Relaxed structures: amorphous Hf52Si32La16 oxynitride with 20% N

A learned potential made each cell by melting and quenching, and DFT then relaxed it at 0 K.

A cell of the glass, with its volume free (Hf18La6N12O49Si11), relaxed in r2SCAN+rVV10:
96
Lattice="10.9169 0 0 0 10.9169 0 0 0 10.9169" pbc="T T T"
Hf 3.969 0.003 0.138
La 0.128 0.389 0.284
O 2.86 4.374 0.457
O 10.817 8.766 0.458
Hf 7.229 10.626 0.525
O 4.563 1.933 0.563
O 7.395 2.241 0.699
Si 2.4 5.951 0.706
Hf 5.232 8.094 0.878
La 10.004 4.72 1.004
Si 9.414 8.082 1.03
O 2.328 0.675 1.119
O 0.883 6.048 1.2
Hf 3.082 2.583 1.607
O 3.547 6.699 1.609
O 8.649 9.41 1.616
N 5.328 10.059 1.633
O 1.035 2.931 1.761
O 7.808 4.564 2.131
O 9.245 6.973 2.255
O 7.471 0.602 2.442
O 6.131 6.982 2.389
O 10.498 0.829 2.567
Hf 7.887 2.616 2.725
O 9.822 3.322 2.942
O 4.039 4.067 2.895
Si 0.173 2.298 2.972
Hf 5.656 0.261 3.313
Hf 7.698 6.125 3.358
Hf 4.404 6.223 3.413
N 3.791 1.515 3.594
O 6.15 2.489 3.709
La 9.026 10.298 3.929
Si 4.634 3.012 4.003
O 4.411 8.089 4.198
O 5.951 5.312 4.33
O 1.02 2.307 4.35
O 8.635 1.754 4.587
O 2.839 6.063 4.741
N 6.689 10.15 4.663
O 10.711 8.554 4.839
O 8.408 4.845 4.937
Hf 2.557 1.569 5.269
N 7.731 7.411 5.416
N 4.143 3.297 5.59
La 2.302 8.367 5.606
Hf 5.813 8.635 5.598
O 1.439 10.829 5.785
Hf 8.845 3.148 5.912
O 10.681 3.869 6.21
O 4.096 9.747 6.189
Hf 3.592 5.158 6.34
Hf 6.879 5.641 6.26
Hf 9.55 8.012 6.309
O 5.061 6.547 6.405
O 6.882 3.474 6.539
O 9.668 10.501 6.469
Si 0.314 10.518 6.95
O 10.444 6.4 7.079
O 5.536 0.693 7.248
O 2.849 1.986 7.248
Si 0.259 4.948 7.264
Hf 5.296 2.614 7.422
N 1.902 5.141 7.451
O 0.604 8.987 7.451
O 6.322 8.909 7.74
O 9.138 2.391 7.881
O 3.33 8.142 8.037
La 7.79 0.183 8.109
O 0.614 0.684 8.163
O 8.943 8.491 8.223
Hf 4.534 9.998 8.176
N 7.071 5.802 8.317
N 4.472 4.428 8.36
Si 2.127 1.315 8.552
O 10.676 4.462 8.812
N 3.09 0.136 9.148
O 6.538 2.387 9.05
Hf 7.352 7.663 9.137
Si 9.659 3.184 9.197
Hf 2.621 4.385 9.247
Si 5.679 5.365 9.249
La 0.224 7.609 9.373
Si 3.615 7.567 9.541
O 1.902 2.547 9.577
N 5.176 6.88 9.832
O 5.86 10.762 9.84
O 8.436 3.973 9.964
N 2.387 6.429 9.974
O 8.731 0.015 10.15
Si 7.013 3.2 10.366
O 10.303 2.442 10.456
O 6.018 4.455 10.589
O 9.049 7.12 10.609
N 3.689 8.866 10.613
O 6.927 8.63 10.86

A cell of the glass, with its volume free (Hf19La5N13O50Si12), relaxed in r2SCAN+rVV10:
99
Lattice="10.7501 0 0 0 10.7501 0 0 0 10.7501" pbc="T T T"
La 6.767 0.165 0.231
La 9.424 3.449 0.225
O 2.392 6.371 0.341
O 10.497 6.699 0.619
Hf 2.645 3.332 0.727
Hf 6.504 6.883 0.693
O 8.193 8.053 0.703
O 4.742 3.652 0.886
O 4.545 0.6 1.043
O 9.52 1.337 1.042
O 0.901 4.365 1.002
Hf 0.524 0.343 1.121
Si 1.088 6.02 1.221
O 2.288 10.101 1.174
O 10.442 9.284 1.463
N 4.78 6.258 1.849
O 7.015 1.849 1.878
N 5.823 8.511 2.04
Si 4.711 4.66 2.202
O 7.528 5.845 2.197
O 7.82 10.252 2.455
O 2.688 1.883 2.57
O 3.162 4.302 2.72
Hf 3.511 10.621 2.677
O 8.877 3.532 2.76
O 1.182 6.381 2.815
Si 4.613 7.586 2.826
O 3.249 8.533 2.915
Hf 8.77 1.338 3.046
La 9.192 8.157 2.989
O 0.062 0.733 3.176
Si 6.475 9.571 3.168
O 5.671 4.063 3.317
Hf 5.791 2.047 3.397
Si 8.202 4.909 3.361
Si 2.679 3.064 3.735
N 5.354 10.712 3.71
O 9.453 5.932 3.773
N 1.205 3.665 4.282
O 2.416 10.506 4.441
Hf 0.497 5.613 4.541
O 4.611 7.339 4.479
O 7.132 8.749 4.455
N 7.328 1.856 4.586
O 0.57 8.569 4.614
O 9.02 10.575 4.717
N 3.871 2.503 4.847
O 7.528 4.797 4.857
Hf 2.583 8.276 4.873
Hf 0.2 10.525 5.08
O 2.267 6.28 5.432
Si 0.689 3.052 5.786
O 9.844 3.262 5.787
Hf 7.106 10.656 5.811
O 1.166 1.494 5.973
La 6.254 6.719 6.028
Hf 3.18 0.599 6.22
Hf 7.873 3.093 6.164
Si 4.372 3.244 6.303
O 10.545 6.305 6.411
O 5.086 0.087 6.472
O 4.042 4.841 6.595
N 2.833 9.271 6.65
O 5.896 3.175 6.779
Si 2.472 5.329 6.802
N 8.087 1.186 7.042
N 1.479 3.964 6.967
O 10.615 10.303 7.129
N 6.827 8.99 7.179
O 3.612 2.325 7.416
O 7.604 4.818 7.636
O 4.666 7.266 7.667
Hf 4.772 9.303 7.93
Si 0.287 6.347 7.951
N 2 6.287 8.113
Hf 1.382 9.362 8.2
O 2.32 0.506 8.283
Hf 9.302 0.801 8.538
Hf 1.815 2.506 8.596
O 8.225 7.193 8.714
O 0.051 7.825 8.678
Si 7.403 8.614 8.687
O 10.553 2.337 8.83
O 10.022 5.33 8.819
Si 8.4 5.581 8.803
O 5.025 0.184 9.238
La 5.716 3.728 9.35
O 8.475 9.711 9.318
N 3.135 8.877 9.429
Hf 3.489 6.843 9.467
O 3.067 3.82 9.564
O 7.894 1.922 9.72
O 6.169 8.502 9.758
O 0.237 10.193 9.88
O 5.286 5.913 9.967
O 7.769 5.069 10.22
Hf 3.283 0.069 10.266
Hf 9.897 8.43 10.492
N 1.839 1.695 10.651

A cell of the glass, with its volume free (Hf18La6N12O49Si11), relaxed in r2SCAN+rVV10:
96
Lattice="10.9564 0 0 0 10.9564 0 0 0 10.9564" pbc="T T T"
N 9.735 2.55 0.136
Hf 0.41 7.204 0.175
Si 0.207 3.49 0.305
O 6.009 6.907 0.427
Hf 0.096 0.291 0.613
O 4.043 5.021 0.689
N 0.192 9.23 0.713
O 3.45 2.352 0.841
O 0.391 4.951 1.042
N 9.428 7.183 0.956
O 7.684 9.346 1.002
Si 4.565 3.523 1.15
O 0.972 2.424 1.391
N 2.013 0.065 1.498
Hf 7.5 0.432 1.464
O 3.876 8.444 1.661
Si 2.339 1.637 1.847
O 7.561 2.74 1.825
O 1.635 7.098 1.788
O 9.448 0.12 1.924
Hf 9.509 8.944 2.023
Hf 2.018 9.128 2.194
La 4.774 6.526 2.47
O 5.827 0.357 2.559
N 5.061 3.398 2.746
Hf 1.169 5.491 2.939
Si 6.717 3.297 3.112
O 2.898 4.73 3.262
O 2.686 1.831 3.404
O 0.231 9.056 3.36
O 6.975 4.723 3.842
O 0.018 4.326 4.002
O 2.998 9.531 3.964
Si 5.838 0.679 4.147
O 8.744 9.15 4.05
O 6.93 2.016 4.219
Hf 3.692 3.292 4.478
O 6.816 7.581 4.488
O 1.457 6.813 4.58
O 0.54 0.735 4.74
O 4.447 6.657 4.832
O 6.511 10.322 4.864
Hf 2.528 0.292 5.009
Si 7.421 8.987 4.998
N 4.54 1.186 5.093
Hf 10.518 9.5 5.159
O 1.95 3.241 5.536
Si 0.438 3.925 5.513
Hf 6.414 5.899 5.544
Hf 3.236 8.094 5.496
O 9.343 0.176 5.893
O 10.174 2.815 5.93
O 1.468 9.606 5.913
Si 10.562 1.223 5.97
O 4.996 4.203 5.971
Si 0.805 6.727 6.125
O 10.501 7.788 6.196
O 7.975 4.931 6.378
O 4.29 9.379 6.517
La 7.473 2.71 6.555
N 0.334 5.192 6.586
O 7.866 8.885 6.587
O 2.733 0.672 6.963
N 2.141 7.294 7.075
Hf 4.766 0.247 7.219
O 6.279 6.966 7.249
O 0.255 1.039 7.43
O 6.779 0.614 7.544
Si 4.765 3.91 7.619
O 4.704 2.293 7.696
Si 7.301 8.033 7.891
La 9.559 5.233 8.209
O 6.194 4.296 8.303
La 1.661 9.874 8.298
O 8.641 2.823 8.622
N 3.606 4.55 8.629
O 8.532 7.261 8.71
Hf 2.438 6.326 8.792
O 3.932 10.749 9.043
Hf 10.444 1.919 9.104
Hf 7.7 10.83 9.141
N 6.822 8.969 9.244
La 2.871 2.234 9.302
O 4.34 6.935 9.343
O 0.434 6.272 9.364
O 9.625 0.032 9.639
N 0.78 3.436 9.641
O 1.117 0.711 9.849
Hf 5.412 5.348 9.966
O 2.135 8.097 9.975
O 7.622 5.197 10.314
La 4.556 8.926 10.462
N 7.069 1.066 10.593
Hf 7.787 3.089 10.65
Hf 7.827 7.418 10.722
O 5.658 3.401 10.896

A cell of the glass, with its volume free (Hf18La6N12O49Si11), relaxed in r2SCAN+rVV10:
96
Lattice="10.952 0 0 0 10.952 0 0 0 10.952" pbc="T T T"
N 3.112 3.355 0.226
Si 0.877 9.257 0.197
Hf 1.598 4.719 0.286
O 3.02 6.193 0.296
N 8.401 5.018 0.428
O 0.045 6.205 0.489
La 9.371 0.685 0.581
O 0.918 10.817 0.551
O 5.577 6.373 0.741
Hf 7.499 7.02 0.719
La 5.145 1.329 0.845
N 6.128 3.519 0.921
Hf 1.779 1.667 1.054
O 7.285 0.112 1.564
O 9.208 7.703 1.579
La 4.081 8.153 1.581
O 0.845 8.426 1.644
Si 10.707 7.202 1.773
O 0.903 3.763 1.905
O 8.876 2.618 2.046
N 6.579 8.458 2.169
O 3.284 1.326 2.331
Hf 7.46 4.118 2.574
N 0.361 1.243 2.688
Si 6.627 10.07 2.661
O 5.018 10.496 2.672
O 7.332 6.108 2.782
Hf 10.413 3.105 3.136
O 0.148 6.431 3.164
Si 6.415 7.284 3.381
O 4.805 7.048 3.563
O 5.97 3.872 3.735
O 8.905 4.208 4.091
Hf 3.827 0.615 4.17
O 7.237 10.21 4.171
Si 0.436 0.79 4.286
Si 10.859 6.655 4.777
O 9.446 7.483 4.827
O 3.55 2.679 4.886
O 6.833 7.707 4.907
O 3.472 9.692 4.944
O 10.369 1.987 4.963
O 1.898 0.875 5.074
N 5.58 1.12 5.145
O 10.786 10.457 5.095
Hf 5.461 3.168 5.488
O 1.108 7.474 5.559
Si 6.67 10.871 5.564
N 10.826 5.273 5.764
Si 8.19 7.502 5.847
La 4.487 7.762 5.818
Hf 8.927 4.453 6.134
O 7.967 0.517 6.364
O 7.352 3.21 6.387
O 5.097 5.354 6.527
N 7.86 6.042 6.622
La 1.707 9.665 6.589
Hf 9.91 0.696 6.66
Hf 2.611 2.497 6.653
O 5.95 9.873 6.666
O 8.331 8.654 6.948
O 0.6 2.098 7.244
N 2.416 4.509 7.176
Hf 1.07 6.035 7.27
N 4.547 2.969 7.482
Si 4.058 4.608 7.648
O 2.594 7.419 7.611
O 10.612 10.097 7.732
O 2.775 0.798 7.828
O 5.462 7.67 8.026
La 6.961 1.935 8.254
O 9.367 4.316 8.328
Hf 6.581 6.009 8.258
O 9.343 1.553 8.394
O 10.573 7.095 8.434
O 3.723 9.583 8.465
Hf 9.335 8.802 8.707
Hf 6.05 9.492 8.735
Hf 10.756 2.879 8.847
Si 3.626 0.183 9.049
N 4.411 5.559 9.03
O 5.282 0.453 9.202
Hf 3.614 7.581 9.35
O 7.844 10.111 9.323
O 6.672 4.257 9.366
O 0.676 4.776 9.38
N 7.987 7.099 9.559
Hf 9.701 5.782 9.784
O 7.977 2.286 10.41
O 2.164 8.613 10.409
O 5.091 8.688 10.422
O 10.378 9.142 10.424
O 3.158 0.618 10.534
O 0.219 2.309 10.681
Si 7.413 3.769 10.78
Hf 4.619 4.746 10.934

A cell of the glass, with its volume free (Hf19La5N13O50Si12), relaxed in r2SCAN+rVV10:
99
Lattice="10.9465 0 0 0 10.9465 0 0 0 10.9465" pbc="T T T"
N 2.294 6.271 0.082
O 9.161 8.496 0.145
N 0.928 8.838 0.131
O 5.103 5.849 0.227
Si 4.577 9.814 0.157
Hf 0.804 1.875 0.257
O 7.949 2.862 0.258
O 8.934 0.105 0.46
Si 7.811 1.303 0.63
O 4.945 3.012 0.596
O 0.457 3.757 0.734
Si 2.19 7.903 0.689
O 3.714 8.552 0.712
Hf 6.494 4.386 0.784
Hf 8.884 6.589 0.861
O 4.583 10.902 1.361
Hf 10.456 9.837 1.453
Hf 1.109 5.405 1.605
N 0.403 0.589 1.834
O 8.205 4.944 1.79
O 7.392 7.528 2.071
O 7.349 1.176 2.217
N 10.435 6.551 2.158
O 2.13 7.416 2.248
La 4.751 6.835 2.452
N 5.822 4.635 2.665
O 2.422 4.753 2.95
O 8.84 10.022 2.902
Si 4.319 10.367 2.901
O 2.779 9.985 3.116
La 4.052 2.993 3.153
O 5.377 9.18 3.249
O 0.075 8.887 3.314
Si 8.138 0.452 3.472
Si 10.417 7.306 3.688
Hf 7.543 5.243 3.807
Hf 7.475 8.474 3.813
O 4.626 0.652 3.955
Hf 2.054 8.328 4.11
La 0.502 0.433 4.316
O 8.981 1.494 4.369
O 6.309 6.824 4.424
N 8.912 7.136 4.472
N 3.6 7.151 4.515
O 7.223 10.556 4.533
O 1.969 2.181 4.625
O 9.242 4.333 4.638
N 0.696 6.747 4.766
O 3.993 4.087 5.072
Hf 2.418 5.393 5.085
O 6.846 4.113 5.362
Hf 5.555 10.88 5.605
O 2.058 9.623 5.681
Hf 8.294 2.843 5.971
Hf 10.172 5.465 6.003
Hf 5.013 7.158 5.97
Si 1.49 2.722 6.124
N 0.993 4.337 6.119
O 6.344 1.646 6.21
O 5.999 8.947 6.195
O 0.254 1.67 6.433
O 10.645 9.912 6.478
N 3.39 5.955 6.91
Si 1.141 9.399 7.011
O 9.551 3.856 7.108
La 4.976 4.005 7.128
O 2.711 2.338 7.191
O 3.875 8.46 7.244
O 8.588 1.292 7.447
O 4.725 0.07 7.464
O 6.23 6.155 7.513
O 8.997 6.294 7.744
Si 2.899 7.256 7.85
N 1.305 7.924 7.944
Hf 10.347 0.559 7.955
O 1.512 10.634 8.09
O 7.18 3.313 8.15
O 7.035 10.331 8.247
Hf 6.656 1.398 8.3
Hf 5.434 9.126 8.406
Hf 3.073 0.858 8.53
Si 7.54 6.455 8.492
O 7.243 8.004 8.913
O 4.822 2.194 8.963
O 9.766 9.717 8.976
O 3.885 7.136 9.224
La 9.444 3.906 9.377
N 10.613 1.754 9.577
O 3.721 4.382 9.595
Hf 10.796 8.014 9.571
O 3.989 10.208 9.652
O 7.615 5.632 10
Hf 7.968 9.765 9.996
Si 4 2.865 10.243
O 6.894 0.739 10.332
N 2.69 1.841 10.347
Si 3.745 5.882 10.279
O 10.29 6.207 10.307
O 6.001 9.211 10.629

A cell of the glass, with its volume free (Hf18La6N12O49Si11), relaxed in r2SCAN+rVV10:
96
Lattice="10.8631 0 0 0 10.8631 0 0 0 10.8631" pbc="T T T"
Si 0.973 10.3 0.101
O 4.404 5.074 0.316
O 9.661 2.934 0.402
O 0.678 1.005 0.469
Si 5.159 6.521 0.545
N 6.773 6.956 0.452
N 2.334 3.62 0.896
Si 4.993 0.455 1.142
N 4.911 9.601 1.066
Hf 8.302 1.094 1.228
O 9.955 7.2 1.2
Hf 2.914 8.384 1.256
O 3.72 1.408 1.538
La 8.724 4.88 1.562
O 0.964 9.522 1.589
N 8.426 9.863 1.594
N 6.335 1.161 1.85
Hf 6.767 8.721 1.918
O 4.678 6.846 2.078
Hf 3.338 4.883 2.301
O 2.005 6.515 2.321
O 8.09 2.79 2.425
Hf 10.066 8.941 2.419
O 5.344 4.164 2.607
La 1.601 1.709 2.818
O 7.399 7.109 2.987
O 10.644 5.215 3.112
O 2.979 8.892 3.186
Hf 6.376 2.604 3.365
Si 0.85 6.408 3.475
O 6.049 9.511 3.569
O 2.558 3.703 3.716
Hf 6.009 5.914 3.755
N 10.51 2.57 3.874
O 10.837 7.734 3.897
O 10.218 10.361 3.861
O 7.37 4.413 4.166
O 4.074 5.9 4.271
O 2.061 0.068 4.588
Si 2.78 9.462 4.645
O 5.21 1.009 4.675
O 8.02 1.305 4.94
Si 5.619 10.218 4.905
Hf 0.017 4.29 5.025
N 1.433 5.922 5.014
Si 9.561 1.969 5.094
O 4.918 3.459 5.322
O 4.218 9.498 5.415
Hf 3.15 4.752 5.585
Hf 0.275 10.266 5.594
O 6.535 6.382 5.658
O 1.766 8.708 5.701
Si 4.866 2.016 6.045
Hf 7.922 4.95 6.042
N 9.703 5.802 6.043
O 10.665 1.251 6.131
O 9.196 3.273 6.062
Hf 0.234 7.201 6.247
N 6.656 10.027 6.193
Si 7.347 0.66 6.382
O 1.494 3.61 6.36
O 10.129 8.957 6.717
O 3.505 1.729 6.796
O 6.231 1.769 6.901
La 5.299 7.808 7
O 3.641 5.838 7.185
O 8.523 0.755 7.456
Hf 1.566 1.916 7.487
O 1.4 10.765 7.511
O 7.182 4.21 7.749
O 0.948 7.201 8.172
O 3.637 8.804 8.246
Hf 1.681 9.135 8.593
O 0.05 2.469 8.706
La 8.701 9.778 8.802
La 8.659 2.658 8.885
O 6.129 6.181 8.878
O 4.894 3.74 9.106
Si 6.296 4.539 9.085
N 6.452 8.782 9.109
O 2.449 2.532 9.304
La 2.751 5.733 9.295
O 8.7 7.23 9.364
Si 7.089 7.32 9.697
Hf 4.659 9.646 9.825
N 10.836 9.368 9.906
O 0.265 5.082 10.063
O 8.112 0.825 10.177
Hf 10.653 7.094 10.229
O 4.92 0.829 10.314
O 7.278 4.178 10.317
N 2.55 9.9 10.419
O 4.204 7.528 10.512
Hf 3.887 2.742 10.633
Hf 0.671 3.098 10.554
O 1.737 7.33 10.704
